Relaxed structures from a DFT study of Co in place of Zn at the 180° domain wall on (21-30) in wurtzite ZnO

They can include metastable forms and reference structures, such as a clean host or a free molecule. Learned potentials proposed many of the starting structures, and made any amorphous part.

The defect with the wall at one place (CoO108Zn107, net moment 3 μB), relaxed in r2SCAN+rVV10:
216
Lattice="10.3901 0 0 0 8.5351 0 -0.0003 3.0373 28.6637" pbc="T T T"
O 2.861 0.242 0.386
O 8.056 0.242 0.386
Zn 4.89 0.257 0.397
Zn 10.085 0.257 0.398
Zn 2.292 2.05 0.756
Zn 7.487 2.05 0.756
O 0.263 2.068 0.751
O 5.458 2.068 0.751
O 2.858 5.735 1.461
Zn 4.885 5.742 1.477
O 8.053 5.735 1.461
Zn 10.08 5.742 1.477
O 0.283 7.567 1.795
Zn 2.257 7.558 1.781
O 5.478 7.567 1.794
Zn 7.452 7.558 1.781
O 2.878 2.685 2.501
Zn 4.85 2.687 2.496
O 8.074 2.685 2.502
Zn 10.045 2.688 2.496
Zn 2.254 4.512 2.85
O 0.281 4.512 2.861
O 5.476 4.511 2.861
Zn 7.449 4.512 2.85
O 2.875 8.173 3.55
Zn 4.845 8.178 3.557
O 8.07 8.173 3.55
Zn 10.04 8.178 3.557
O 0.278 1.469 3.909
Zn 2.249 1.463 3.909
O 5.473 1.469 3.909
Zn 7.444 1.463 3.909
O 2.875 5.12 4.615
Zn 4.846 5.123 4.621
O 8.07 5.12 4.616
Zn 10.041 5.123 4.622
O 0.278 6.953 4.959
Zn 2.251 6.951 4.955
O 5.473 6.953 4.958
Zn 7.446 6.952 4.955
O 2.876 2.074 5.667
Zn 4.848 2.075 5.669
O 8.07 2.074 5.668
Zn 10.043 2.075 5.67
O 0.278 3.903 6.026
Zn 2.25 3.902 6.022
O 5.473 3.903 6.026
Zn 7.445 3.902 6.024
O 2.876 7.56 6.717
Zn 4.848 7.561 6.72
O 8.071 7.56 6.718
Zn 10.043 7.561 6.721
O 0.278 0.854 7.076
Zn 2.251 0.852 7.074
O 5.473 0.854 7.076
Zn 7.445 0.853 7.075
O 2.876 4.51 7.783
Zn 4.849 4.512 7.788
O 8.071 4.51 7.785
Zn 10.044 4.512 7.789
O 0.278 6.343 8.129
Zn 2.249 6.34 8.122
O 5.473 6.343 8.128
Zn 7.444 6.341 8.123
O 2.876 1.459 8.834
Zn 4.848 1.465 8.835
O 8.072 1.46 8.835
Zn 10.043 1.465 8.835
O 0.278 3.291 9.194
Zn 2.249 3.286 9.185
O 5.475 3.29 9.193
Zn 7.445 3.285 9.188
O 2.879 6.95 9.883
Zn 4.852 6.95 9.894
O 8.075 6.952 9.883
Zn 10.048 6.95 9.895
O 0.282 8.778 10.243
Zn 2.253 8.774 10.246
O 5.479 8.778 10.242
Zn 7.45 8.776 10.249
O 2.885 3.9 10.944
Zn 4.858 3.906 10.961
O 8.078 3.897 10.95
Zn 10.052 3.905 10.963
O 0.259 5.728 11.287
Zn 2.286 5.722 11.268
O 5.458 5.729 11.283
Zn 7.484 5.722 11.268
O 2.865 9.391 11.99
Zn 4.892 9.411 11.988
O 8.059 9.397 11.993
Zn 10.087 9.415 11.99
Zn 2.301 2.669 12.337
Zn 7.489 2.672 12.348
O 0.277 2.686 12.353
O 5.459 2.685 12.356
Zn 0.297 6.347 13.15
O 2.325 6.332 13.135
Zn 5.495 6.347 13.146
O 7.524 6.333 13.134
Zn 2.897 8.14 13.504
Zn 8.092 8.142 13.504
O 4.926 8.158 13.5
O 10.122 8.16 13.501
Co 0.317 3.299 14.224
O 2.336 3.287 14.199
Zn 5.497 3.297 14.223
O 7.522 3.292 14.209
Zn 2.929 5.112 14.529
O 4.904 5.122 14.542
Zn 8.127 5.113 14.53
O 10.097 5.123 14.548
Zn 0.336 8.783 15.246
O 2.308 8.777 15.249
Zn 5.534 8.779 15.244
O 7.505 8.777 15.249
Zn 2.932 2.069 15.597
O 4.905 2.068 15.608
Zn 8.13 2.07 15.597
O 10.099 2.072 15.613
Zn 0.344 5.735 16.306
O 2.314 5.729 16.298
Zn 5.538 5.734 16.304
O 7.508 5.73 16.299
Zn 2.939 7.555 16.656
O 4.91 7.56 16.657
Zn 8.134 7.555 16.657
O 10.106 7.561 16.657
Zn 0.343 2.683 17.369
O 2.314 2.678 17.362
Zn 5.538 2.68 17.368
O 7.508 2.678 17.363
Zn 2.938 4.509 17.706
O 4.911 4.511 17.708
Zn 8.132 4.509 17.705
O 10.106 4.513 17.71
Zn 0.341 8.169 18.418
O 2.314 8.166 18.415
Zn 5.537 8.167 18.416
O 7.509 8.167 18.416
Zn 2.939 9.995 18.77
O 4.911 9.995 18.772
Zn 8.134 9.995 18.77
O 10.107 9.997 18.773
Zn 0.341 5.12 19.471
O 2.314 5.118 19.467
Zn 5.537 5.119 19.469
O 7.509 5.118 19.468
Zn 2.939 6.947 19.823
O 4.912 6.947 19.824
Zn 8.134 6.947 19.823
O 10.106 6.949 19.825
Zn 0.342 10.605 20.533
O 2.314 10.604 20.53
Zn 5.537 10.604 20.532
O 7.509 10.604 20.531
Zn 2.939 3.899 20.875
O 4.912 3.899 20.876
Zn 8.134 3.899 20.875
O 10.107 3.9 20.878
Zn 0.342 7.558 21.585
O 2.314 7.556 21.583
Zn 5.537 7.557 21.584
O 7.509 7.556 21.583
Zn 2.939 9.384 21.938
O 4.912 9.385 21.94
Zn 8.134 9.384 21.938
O 10.107 9.386 21.941
Zn 0.342 4.509 22.638
O 2.314 4.508 22.635
Zn 5.537 4.508 22.637
O 7.509 4.508 22.635
Zn 2.94 6.336 22.99
O 4.912 6.337 22.992
Zn 8.135 6.336 22.991
O 10.107 6.337 22.992
Zn 0.341 9.994 23.703
O 2.314 9.992 23.7
Zn 5.536 9.994 23.703
O 7.509 9.992 23.7
Zn 2.941 3.288 24.039
O 4.912 3.29 24.044
Zn 8.136 3.288 24.039
O 10.107 3.29 24.045
Zn 0.343 6.948 24.751
O 2.314 6.942 24.75
Zn 5.538 6.948 24.75
O 7.509 6.942 24.751
Zn 2.942 8.768 25.102
O 4.912 8.773 25.109
Zn 8.137 8.768 25.103
O 10.107 8.773 25.109
Zn 0.338 3.898 25.81
O 2.311 3.899 25.799
Zn 5.533 3.898 25.809
O 7.506 3.899 25.799
Zn 2.937 5.723 26.164
O 4.909 5.726 26.158
Zn 8.132 5.723 26.164
O 10.104 5.726 26.158
Zn 0.334 9.388 26.878
O 2.309 9.379 26.864
Zn 5.53 9.388 26.878
O 7.504 9.379 26.865
Zn 2.902 11.204 27.183
O 4.929 11.211 27.199
Zn 8.098 11.204 27.183
O 10.124 11.211 27.199
O 2.329 6.342 27.908
O 7.524 6.342 27.909
Zn 0.3 6.361 27.904
Zn 5.495 6.361 27.904
Zn 2.897 8.153 28.262
O 4.926 8.169 28.273
Zn 8.092 8.154 28.262
O 10.121 8.169 28.274

The defect with the wall at one place (CoO108Zn107, net moment 3 μB), relaxed in r2SCAN+rVV10:
216
Lattice="10.3901 0 0 0 8.5351 0 -0.0003 3.0373 28.6637" pbc="T T T"
O 2.861 0.242 0.386
O 8.056 0.242 0.387
Zn 4.89 0.257 0.398
Zn 10.085 0.257 0.399
Zn 2.292 2.05 0.756
Zn 7.487 2.05 0.757
O 0.264 2.068 0.752
O 5.458 2.068 0.752
O 2.858 5.736 1.459
Zn 4.885 5.742 1.475
O 8.053 5.736 1.459
Zn 10.079 5.742 1.476
O 0.283 7.567 1.796
Zn 2.257 7.558 1.782
O 5.478 7.567 1.795
Zn 7.453 7.558 1.782
O 2.879 2.685 2.502
Zn 4.85 2.687 2.497
O 8.074 2.685 2.502
Zn 10.045 2.687 2.497
Zn 2.254 4.513 2.848
Zn 7.449 4.513 2.848
O 0.282 4.512 2.859
O 5.477 4.512 2.858
O 2.875 8.172 3.551
Zn 4.846 8.177 3.558
O 8.07 8.172 3.552
Zn 10.041 8.177 3.558
O 0.278 1.468 3.91
Zn 2.249 1.463 3.91
O 5.473 1.468 3.91
Zn 7.445 1.463 3.91
O 2.876 5.122 4.612
Zn 4.846 5.124 4.618
O 8.07 5.122 4.613
Zn 10.041 5.124 4.619
O 0.278 6.954 4.962
Zn 2.252 6.952 4.958
O 5.473 6.954 4.961
Zn 7.447 6.952 4.958
O 2.876 2.073 5.669
Zn 4.848 2.074 5.671
O 8.071 2.073 5.67
Zn 10.043 2.074 5.671
O 0.278 3.903 6.021
Zn 2.25 3.902 6.017
O 5.474 3.903 6.02
Zn 7.445 3.902 6.019
O 2.876 7.56 6.72
Zn 4.849 7.562 6.723
O 8.071 7.56 6.721
Zn 10.044 7.562 6.724
O 0.279 0.855 7.08
Zn 2.252 0.853 7.077
O 5.473 0.855 7.079
Zn 7.446 0.853 7.078
O 2.877 4.512 7.776
Zn 4.849 4.513 7.78
O 8.071 4.512 7.779
Zn 10.043 4.513 7.781
O 0.279 6.342 8.132
Zn 2.251 6.34 8.128
O 5.474 6.342 8.13
Zn 7.446 6.341 8.13
O 2.877 1.461 8.839
Zn 4.85 1.463 8.842
O 8.072 1.461 8.839
Zn 10.046 1.463 8.842
O 0.279 3.294 9.186
Zn 2.249 3.291 9.178
O 5.476 3.293 9.185
Zn 7.446 3.291 9.182
O 2.877 6.946 9.889
O 8.072 6.947 9.89
Zn 4.848 6.952 9.89
Zn 10.043 6.952 9.892
O 0.278 8.777 10.25
Zn 2.249 8.771 10.241
O 5.475 8.777 10.247
Zn 7.446 8.773 10.243
O 2.884 3.907 10.935
Zn 4.856 3.903 10.949
O 8.077 3.903 10.942
Zn 10.049 3.901 10.953
O 0.281 5.73 11.302
Zn 2.253 5.728 11.302
O 5.478 5.731 11.299
Zn 7.449 5.728 11.304
O 2.885 9.378 12.003
Zn 4.858 9.39 12.017
O 8.078 9.385 12.005
Zn 10.052 9.395 12.019
O 0.276 2.679 12.335
Zn 2.296 2.67 12.314
O 5.456 2.679 12.338
Zn 7.483 2.674 12.327
O 2.858 6.347 13.048
O 8.057 6.347 13.048
Zn 4.888 6.365 13.044
Zn 10.085 6.364 13.048
O 0.261 8.175 13.416
Zn 2.29 8.159 13.402
O 5.46 8.172 13.413
Zn 7.489 8.158 13.402
Co 0.313 3.298 14.204
O 2.332 3.281 14.18
Zn 5.49 3.299 14.201
O 7.518 3.284 14.192
Zn 2.893 5.092 14.558
O 4.922 5.11 14.555
Zn 8.091 5.091 14.56
O 10.116 5.108 14.561
Zn 0.301 8.79 15.282
O 2.327 8.78 15.264
Zn 5.5 8.785 15.279
O 7.525 8.779 15.264
Zn 2.929 2.067 15.586
O 4.903 2.074 15.6
Zn 8.126 2.067 15.587
O 10.096 2.079 15.606
Zn 0.338 5.732 16.301
O 2.309 5.728 16.303
Zn 5.532 5.731 16.298
O 7.503 5.729 16.305
Zn 2.933 7.557 16.652
O 4.906 7.555 16.663
Zn 8.129 7.556 16.653
O 10.102 7.556 16.664
Zn 0.343 2.688 17.365
O 2.314 2.682 17.355
Zn 5.537 2.686 17.361
O 7.507 2.681 17.357
Zn 2.939 4.508 17.712
O 4.91 4.513 17.712
Zn 8.133 4.507 17.712
O 10.105 4.514 17.715
Zn 0.342 8.169 18.424
O 2.313 8.165 18.418
Zn 5.538 8.168 18.423
O 7.508 8.165 18.418
Zn 2.937 9.996 18.762
O 4.91 9.997 18.765
Zn 8.132 9.996 18.762
O 10.106 9.998 18.767
Zn 0.341 5.121 19.474
O 2.313 5.119 19.471
Zn 5.536 5.12 19.471
O 7.508 5.119 19.471
Zn 2.939 6.948 19.825
O 4.911 6.948 19.827
Zn 8.133 6.947 19.826
O 10.106 6.949 19.828
Zn 0.341 10.605 20.529
O 2.314 10.603 20.525
Zn 5.536 10.604 20.527
O 7.509 10.603 20.526
Zn 2.939 3.897 20.876
O 4.911 3.898 20.878
Zn 8.134 3.897 20.876
O 10.106 3.899 20.879
Zn 0.341 7.558 21.588
O 2.314 7.557 21.586
Zn 5.537 7.558 21.587
O 7.509 7.557 21.586
Zn 2.939 9.386 21.935
O 4.911 9.387 21.937
Zn 8.133 9.386 21.936
O 10.106 9.387 21.938
Zn 0.342 4.508 22.639
O 2.314 4.507 22.636
Zn 5.537 4.508 22.637
O 7.509 4.507 22.636
Zn 2.939 6.335 22.991
O 4.912 6.336 22.993
Zn 8.134 6.335 22.992
O 10.107 6.337 22.993
Zn 0.341 9.995 23.701
O 2.314 9.993 23.698
Zn 5.536 9.994 23.7
O 7.509 9.993 23.698
Zn 2.941 3.287 24.04
O 4.912 3.29 24.045
Zn 8.136 3.287 24.04
O 10.107 3.29 24.046
Zn 0.343 6.948 24.752
O 2.314 6.942 24.751
Zn 5.538 6.948 24.751
O 7.509 6.942 24.752
Zn 2.942 8.769 25.101
O 4.912 8.774 25.107
Zn 8.137 8.769 25.101
O 10.107 8.774 25.108
Zn 0.338 3.898 25.811
O 2.31 3.899 25.8
Zn 5.533 3.898 25.81
O 7.505 3.899 25.8
Zn 2.937 5.723 26.164
O 4.909 5.726 26.159
Zn 8.132 5.723 26.165
O 10.104 5.726 26.159
Zn 0.334 9.388 26.877
O 2.309 9.379 26.863
Zn 5.529 9.388 26.876
O 7.504 9.379 26.863
Zn 2.902 11.204 27.183
O 4.929 11.21 27.199
Zn 8.097 11.204 27.184
O 10.124 11.211 27.2
O 2.329 6.342 27.909
O 7.524 6.342 27.909
Zn 0.3 6.361 27.905
Zn 5.495 6.361 27.904
Zn 2.897 8.154 28.26
O 4.926 8.169 28.272
Zn 8.092 8.154 28.261
O 10.121 8.169 28.272

The defect with the wall at one place (CoO108Zn107, net moment 3 μB), relaxed in r2SCAN+rVV10:
216
Lattice="10.3901 0 0 0 8.5351 0 -0.0003 3.0373 28.6637" pbc="T T T"
O 2.863 0.243 0.39
O 8.058 0.243 0.39
Zn 4.892 0.258 0.402
Zn 10.087 0.258 0.402
O 0.265 2.069 0.753
Zn 2.294 2.051 0.758
O 5.46 2.069 0.754
Zn 7.489 2.051 0.758
O 2.86 5.737 1.463
Zn 4.886 5.743 1.479
O 8.055 5.737 1.463
Zn 10.081 5.743 1.479
O 0.285 7.568 1.799
Zn 2.259 7.559 1.786
O 5.48 7.567 1.799
Zn 7.454 7.559 1.786
O 2.88 2.687 2.503
Zn 4.852 2.689 2.498
O 8.075 2.687 2.504
Zn 10.047 2.689 2.498
O 0.283 4.513 2.863
Zn 2.256 4.514 2.852
O 5.478 4.513 2.863
Zn 7.451 4.514 2.853
O 2.876 8.174 3.555
Zn 4.847 8.179 3.562
O 8.072 8.174 3.555
Zn 10.042 8.179 3.561
O 0.279 1.47 3.911
Zn 2.251 1.465 3.911
O 5.475 1.47 3.911
Zn 7.446 1.465 3.911
O 2.877 5.123 4.617
Zn 4.847 5.125 4.623
O 8.072 5.123 4.618
Zn 10.042 5.126 4.622
O 0.28 6.955 4.964
Zn 2.253 6.954 4.962
O 5.475 6.955 4.965
Zn 7.448 6.954 4.962
O 2.877 2.077 5.669
Zn 4.849 2.078 5.671
O 8.072 2.077 5.67
Zn 10.044 2.078 5.671
O 0.28 3.906 6.026
Zn 2.252 3.905 6.025
O 5.475 3.906 6.027
Zn 7.447 3.905 6.025
O 2.877 7.562 6.725
Zn 4.85 7.562 6.727
O 8.072 7.562 6.725
Zn 10.045 7.564 6.726
O 0.28 0.857 7.077
Zn 2.252 0.856 7.075
O 5.475 0.857 7.077
Zn 7.447 0.856 7.076
O 2.878 4.515 7.785
Zn 4.85 4.516 7.787
O 8.073 4.515 7.785
Zn 10.045 4.517 7.785
O 0.28 6.346 8.136
Zn 2.253 6.344 8.135
O 5.475 6.345 8.137
Zn 7.448 6.344 8.135
O 2.878 1.466 8.835
Zn 4.851 1.466 8.837
O 8.074 1.466 8.835
Zn 10.046 1.468 8.837
O 0.281 3.296 9.191
Zn 2.253 3.294 9.192
O 5.476 3.294 9.192
Zn 7.448 3.293 9.191
O 2.879 6.951 9.897
Zn 4.852 6.952 9.9
O 8.074 6.951 9.897
Zn 10.048 6.955 9.898
O 0.281 8.785 10.244
Zn 2.252 8.781 10.239
O 5.477 8.783 10.244
Zn 7.447 8.781 10.24
Zn 10.045 3.908 10.949
O 2.882 3.901 10.95
Zn 4.853 3.905 10.951
O 8.073 3.9 10.952
O 0.282 5.734 11.304
Zn 2.252 5.727 11.3
O 5.477 5.732 11.306
Zn 7.447 5.727 11.299
O 2.885 9.391 11.999
Zn 4.857 9.39 12.01
O 8.08 9.392 12
Zn 10.053 9.395 12.008
O 0.29 2.688 12.351
Zn 2.258 2.68 12.363
O 5.483 2.683 12.359
Zn 7.455 2.681 12.366
O 2.886 6.337 13.062
Zn 4.86 6.344 13.076
O 8.08 6.335 13.063
Zn 10.054 6.347 13.074
O 0.264 8.17 13.397
Zn 2.291 8.161 13.383
O 5.46 8.167 13.398
Zn 7.486 8.16 13.383
O 2.866 3.298 14.108
Zn 4.894 3.316 14.105
O 8.062 3.292 14.115
Co 10.081 3.314 14.102
O 0.272 5.126 14.464
Zn 2.296 5.109 14.458
O 5.467 5.123 14.47
Zn 7.496 5.107 14.459
Zn 0.301 8.787 15.261
O 2.33 8.771 15.25
Zn 5.496 8.784 15.261
O 7.524 8.766 15.251
Zn 2.898 2.044 15.618
Zn 8.091 2.038 15.627
O 4.928 2.06 15.616
O 10.114 2.059 15.621
Zn 0.308 5.734 16.334
O 2.334 5.728 16.322
Zn 5.505 5.734 16.337
O 7.532 5.726 16.322
Zn 8.13 7.548 16.646
Zn 2.934 7.55 16.645
O 4.909 7.558 16.658
O 10.105 7.558 16.656
Zn 0.342 2.679 17.361
O 2.313 2.678 17.365
Zn 5.534 2.68 17.361
O 7.505 2.678 17.371
Zn 2.938 4.506 17.711
O 4.91 4.505 17.721
Zn 8.134 4.505 17.713
O 10.107 4.505 17.719
Zn 0.346 8.17 18.419
O 2.317 8.165 18.414
Zn 5.542 8.17 18.42
O 7.512 8.165 18.414
Zn 2.942 9.991 18.773
O 4.913 9.995 18.774
Zn 8.137 9.99 18.776
O 10.109 9.995 18.774
Zn 0.346 5.117 19.48
O 2.317 5.115 19.476
Zn 5.541 5.117 19.481
O 7.512 5.115 19.477
Zn 2.941 6.945 19.821
O 4.914 6.947 19.824
Zn 8.136 6.945 19.822
O 10.109 6.947 19.823
Zn 0.344 10.602 20.534
O 2.317 10.602 20.532
Zn 5.539 10.602 20.534
O 7.512 10.601 20.534
Zn 2.942 3.896 20.882
O 4.914 3.897 20.884
Zn 8.137 3.896 20.882
O 10.109 3.897 20.883
Zn 0.344 7.555 21.585
O 2.317 7.554 21.583
Zn 5.539 7.556 21.586
O 7.512 7.554 21.584
Zn 2.941 9.382 21.94
O 4.914 9.384 21.943
Zn 8.137 9.382 21.942
O 10.109 9.383 21.942
Zn 0.344 4.507 22.643
O 2.317 4.506 22.641
Zn 5.54 4.507 22.644
O 7.511 4.506 22.642
Zn 2.942 6.335 22.992
O 4.914 6.336 22.994
Zn 8.137 6.335 22.992
O 10.109 6.336 22.993
Zn 0.343 9.992 23.705
O 2.316 9.991 23.702
Zn 5.538 9.992 23.705
O 7.511 9.991 23.703
Zn 2.943 3.285 24.044
O 4.914 3.288 24.049
Zn 8.139 3.285 24.044
O 10.109 3.288 24.049
Zn 0.345 6.947 24.752
O 2.316 6.941 24.752
Zn 5.54 6.947 24.753
O 7.511 6.941 24.753
Zn 2.944 8.767 25.105
O 4.914 8.772 25.112
Zn 8.139 8.767 25.106
O 10.109 8.772 25.111
Zn 0.34 3.897 25.814
O 2.312 3.898 25.803
Zn 5.535 3.897 25.814
O 7.507 3.898 25.804
Zn 2.939 5.723 26.166
O 4.91 5.725 26.16
Zn 8.134 5.723 26.166
O 10.106 5.725 26.16
Zn 0.336 9.388 26.881
O 2.31 9.379 26.867
Zn 5.531 9.388 26.881
O 7.505 9.379 26.867
Zn 2.904 11.204 27.187
O 4.93 11.21 27.203
Zn 8.099 11.204 27.188
O 10.125 11.21 27.203
O 2.33 6.343 27.91
O 7.525 6.343 27.911
Zn 0.301 6.361 27.906
Zn 5.496 6.361 27.906
Zn 2.899 8.154 28.265
O 4.927 8.169 28.276
Zn 8.093 8.154 28.265
O 10.122 8.169 28.276

The defect with the wall at one place (CoO108Zn107, net moment 3 μB), relaxed in r2SCAN+rVV10:
216
Lattice="10.3901 0 0 0 8.5351 0 -0.0003 3.0373 28.6637" pbc="T T T"
O 2.864 0.242 0.389
O 8.059 0.242 0.389
Zn 4.892 0.257 0.4
Zn 10.087 0.257 0.401
Zn 2.294 2.05 0.759
Zn 7.489 2.05 0.759
O 0.266 2.068 0.754
O 5.461 2.068 0.754
O 2.861 5.735 1.464
Zn 4.887 5.742 1.48
O 8.055 5.735 1.464
Zn 10.082 5.742 1.48
O 0.285 7.567 1.798
Zn 2.26 7.558 1.784
O 5.48 7.567 1.798
Zn 7.454 7.558 1.784
O 2.88 2.685 2.504
Zn 4.852 2.688 2.499
O 8.075 2.685 2.504
Zn 10.047 2.688 2.499
O 0.283 4.512 2.864
Zn 2.256 4.513 2.853
O 5.478 4.512 2.864
Zn 7.451 4.513 2.853
O 2.877 8.173 3.554
Zn 4.847 8.178 3.56
O 8.072 8.173 3.554
Zn 10.042 8.178 3.56
O 0.28 1.469 3.912
Zn 2.251 1.463 3.912
O 5.475 1.469 3.912
Zn 7.446 1.464 3.912
O 2.877 5.121 4.618
Zn 4.847 5.124 4.624
O 8.072 5.121 4.618
Zn 10.042 5.124 4.623
O 0.279 6.954 4.963
Zn 2.253 6.952 4.96
O 5.474 6.954 4.963
Zn 7.448 6.953 4.96
O 2.877 2.075 5.671
Zn 4.849 2.076 5.672
O 8.072 2.075 5.671
Zn 10.044 2.076 5.672
O 0.279 3.904 6.027
Zn 2.252 3.903 6.025
O 5.474 3.904 6.027
Zn 7.446 3.903 6.026
O 2.877 7.561 6.722
Zn 4.849 7.562 6.724
O 8.072 7.561 6.722
Zn 10.044 7.563 6.724
O 0.279 0.856 7.079
Zn 2.252 0.855 7.078
O 5.474 0.856 7.08
Zn 7.447 0.855 7.078
O 2.877 4.512 7.786
Zn 4.849 4.513 7.788
O 8.072 4.512 7.786
Zn 10.044 4.513 7.787
O 0.279 6.343 8.131
Zn 2.252 6.342 8.13
O 5.474 6.343 8.132
Zn 7.446 6.342 8.13
O 2.877 1.464 8.838
Zn 4.849 1.465 8.84
O 8.072 1.464 8.838
Zn 10.045 1.465 8.839
O 0.279 3.294 9.194
Zn 2.252 3.293 9.194
O 5.474 3.293 9.195
Zn 7.447 3.292 9.194
O 2.877 6.951 9.89
Zn 4.849 6.952 9.892
O 8.072 6.951 9.89
Zn 10.044 6.952 9.892
O 0.279 8.78 10.246
Zn 2.251 8.779 10.246
O 5.474 8.78 10.247
Zn 7.447 8.779 10.246
O 2.878 3.901 10.954
Zn 4.851 3.902 10.958
O 8.072 3.901 10.955
Zn 10.045 3.902 10.957
O 0.279 5.734 11.299
Zn 2.25 5.731 11.294
O 5.474 5.734 11.3
Zn 7.445 5.731 11.294
O 2.878 9.385 12.006
Zn 4.849 9.391 12.006
O 8.072 9.386 12.006
Zn 10.043 9.391 12.005
O 0.282 2.68 12.358
Zn 2.251 2.676 12.356
O 5.473 2.682 12.364
Zn 7.444 2.677 12.358
O 2.88 6.342 13.054
Zn 4.853 6.341 13.065
O 8.076 6.343 13.054
Zn 10.048 6.341 13.064
O 0.282 8.169 13.413
Zn 2.254 8.167 13.419
O 5.478 8.169 13.414
Zn 7.449 8.167 13.419
O 2.882 3.287 14.12
Zn 4.857 3.297 14.134
O 8.074 3.287 14.12
Co 10.052 3.294 14.129
Zn 2.288 5.112 14.438
Zn 7.485 5.112 14.438
O 0.263 5.121 14.454
O 5.458 5.119 14.454
O 2.863 8.786 15.164
Zn 4.892 8.805 15.159
O 8.058 8.786 15.164
Zn 10.086 8.805 15.159
O 0.266 2.076 15.532
Zn 2.293 2.061 15.518
O 5.46 2.077 15.53
Zn 7.49 2.063 15.518
Zn 0.3 5.739 16.316
O 2.329 5.723 16.305
Zn 5.497 5.738 16.316
O 7.526 5.723 16.305
Zn 2.9 7.531 16.674
O 4.928 7.549 16.67
Zn 8.095 7.532 16.675
O 10.123 7.55 16.67
Zn 0.307 2.687 17.398
O 2.333 2.682 17.38
Zn 5.502 2.688 17.396
O 7.529 2.681 17.38
Zn 2.935 4.504 17.7
O 4.909 4.513 17.714
Zn 8.13 4.504 17.7
O 10.104 4.513 17.714
Zn 0.342 8.169 18.415
O 2.314 8.166 18.42
Zn 5.537 8.169 18.415
O 7.508 8.166 18.421
Zn 2.938 9.994 18.769
O 4.911 9.993 18.78
Zn 8.133 9.994 18.77
O 10.106 9.993 18.782
Zn 0.347 5.125 19.476
O 2.318 5.12 19.469
Zn 5.542 5.124 19.476
O 7.513 5.12 19.469
Zn 2.943 6.945 19.828
Zn 8.138 6.945 19.828
O 4.915 6.95 19.828
O 10.11 6.951 19.828
Zn 0.347 10.604 20.542
O 2.318 10.602 20.535
Zn 5.542 10.604 20.541
O 7.512 10.602 20.535
Zn 2.942 3.898 20.874
O 4.915 3.9 20.878
Zn 8.137 3.898 20.874
O 10.11 3.9 20.878
Zn 0.345 7.558 21.588
O 2.317 7.556 21.587
Zn 5.54 7.558 21.588
O 7.513 7.556 21.587
Zn 2.943 9.384 21.943
O 4.915 9.385 21.946
Zn 8.138 9.384 21.943
O 10.11 9.385 21.946
Zn 0.345 4.508 22.639
O 2.318 4.507 22.636
Zn 5.54 4.508 22.639
O 7.512 4.507 22.636
Zn 2.943 6.335 22.993
O 4.915 6.336 22.995
Zn 8.138 6.335 22.994
O 10.11 6.336 22.995
Zn 0.344 9.994 23.708
O 2.317 9.992 23.704
Zn 5.539 9.994 23.708
O 7.512 9.992 23.704
Zn 2.944 3.288 24.041
O 4.915 3.29 24.047
Zn 8.139 3.288 24.041
O 10.11 3.29 24.047
Zn 0.346 6.947 24.754
O 2.317 6.941 24.753
Zn 5.541 6.947 24.754
O 7.512 6.941 24.753
Zn 2.945 8.768 25.106
O 4.915 8.772 25.113
Zn 8.14 8.768 25.106
O 10.11 8.772 25.113
Zn 0.341 3.898 25.812
O 2.313 3.899 25.802
Zn 5.536 3.898 25.812
O 7.508 3.899 25.802
Zn 2.94 5.723 26.167
O 4.911 5.726 26.161
Zn 8.135 5.723 26.167
O 10.106 5.726 26.161
Zn 0.337 9.388 26.882
O 2.311 9.379 26.868
Zn 5.532 9.388 26.882
O 7.506 9.379 26.868
Zn 2.905 11.204 27.186
O 4.931 11.211 27.202
Zn 8.1 11.204 27.186
O 10.126 11.211 27.202
O 2.331 6.342 27.911
O 7.526 6.342 27.911
Zn 0.302 6.361 27.907
Zn 5.497 6.361 27.907
Zn 2.899 8.153 28.265
O 4.928 8.169 28.277
Zn 8.094 8.153 28.265
O 10.123 8.169 28.277
